Relaxed structures: Sc2SnN

In Sc2SnN, every Sc atom was replaced by Al, Y or In. Each began in the structure of Sc2SnN, and the atoms and the lattice relaxed within its symmetry.

Sc2SnN (P63/mmc), relaxed in SG4 (VASP):
{"group": "P6_3/mmc", "cell": {"a": 3.261, "c": 14.385}, "sites": [["N", "2a", 0, 0, 0], ["Sc", "4f", "1/3", "2/3", 0.5818], ["Sn", "2c", "1/3", "2/3", 0.25]]}

Al2SnN (P63/mmc), unstable to distortion according to a learned potential, relaxed in PBEsol (our DFT code):
{"group": "P6_3/mmc", "cell": {"a": 2.982, "c": 15.708}, "sites": [["Al", "4f", "1/3", "2/3", 0.5757], ["N", "2a", 0, 0, 0], ["Sn", "2c", "1/3", "2/3", 0.25]]}

Al2SnN (P63/mmc), unstable to distortion according to a learned potential, relaxed in SG4 (VASP):
{"group": "P6_3/mmc", "cell": {"a": 2.975, "c": 15.628}, "sites": [["Al", "4f", "1/3", "2/3", 0.576], ["N", "2a", 0, 0, 0], ["Sn", "2c", "1/3", "2/3", 0.25]]}

Y2SnN (P63/mmc), relaxed in PBEsol (our DFT code):
{"group": "P6_3/mmc", "cell": {"a": 3.496, "c": 15.259}, "sites": [["N", "2a", 0, 0, 0], ["Sn", "2c", "1/3", "2/3", 0.25], ["Y", "4f", "1/3", "2/3", 0.5854]]}

Y2SnN (P63/mmc), relaxed in SG4 (VASP):
{"group": "P6_3/mmc", "cell": {"a": 3.491, "c": 15.278}, "sites": [["N", "2a", 0, 0, 0], ["Sn", "2c", "1/3", "2/3", 0.25], ["Y", "4f", "1/3", "2/3", 0.5854]]}

In2SnN (P63/mmc), relaxed in PBEsol (our DFT code):
{"group": "P6_3/mmc", "cell": {"a": 3.37, "c": 16.037}, "sites": [["In", "4f", "1/3", "2/3", 0.5841], ["N", "2a", 0, 0, 0], ["Sn", "2c", "1/3", "2/3", 0.25]]}

In2SnN (P63/mmc), relaxed in SG4 (VASP):
{"group": "P6_3/mmc", "cell": {"a": 3.357, "c": 16.011}, "sites": [["In", "4f", "1/3", "2/3", 0.5844], ["N", "2a", 0, 0, 0], ["Sn", "2c", "1/3", "2/3", 0.25]]}

Al2SnN (P63/mmc), held on the lattice of Sc2SnN, relaxed in r2SCAN (our DFT code):
{"group": "P6_3/mmc", "cell": {"a": 3.297, "c": 14.393}, "sites": [["Al", "4f", "1/3", "2/3", 0.581], ["N", "2a", 0, 0, 0], ["Sn", "2c", "1/3", "2/3", 0.25]]}

Al2SnN (P63/mmc), held on the lattice of Sc2SnN, relaxed in PBEsol (our DFT code):
{"group": "P6_3/mmc", "cell": {"a": 3.26, "c": 14.358}, "sites": [["Al", "4f", "1/3", "2/3", 0.5808], ["N", "2a", 0, 0, 0], ["Sn", "2c", "1/3", "2/3", 0.25]]}

Al2SnN (P63/mmc), held on the lattice of Sc2SnN, relaxed in SG4 (VASP):
{"group": "P6_3/mmc", "cell": {"a": 3.261, "c": 14.385}, "sites": [["Al", "4f", "1/3", "2/3", 0.5805], ["N", "2a", 0, 0, 0], ["Sn", "2c", "1/3", "2/3", 0.25]]}
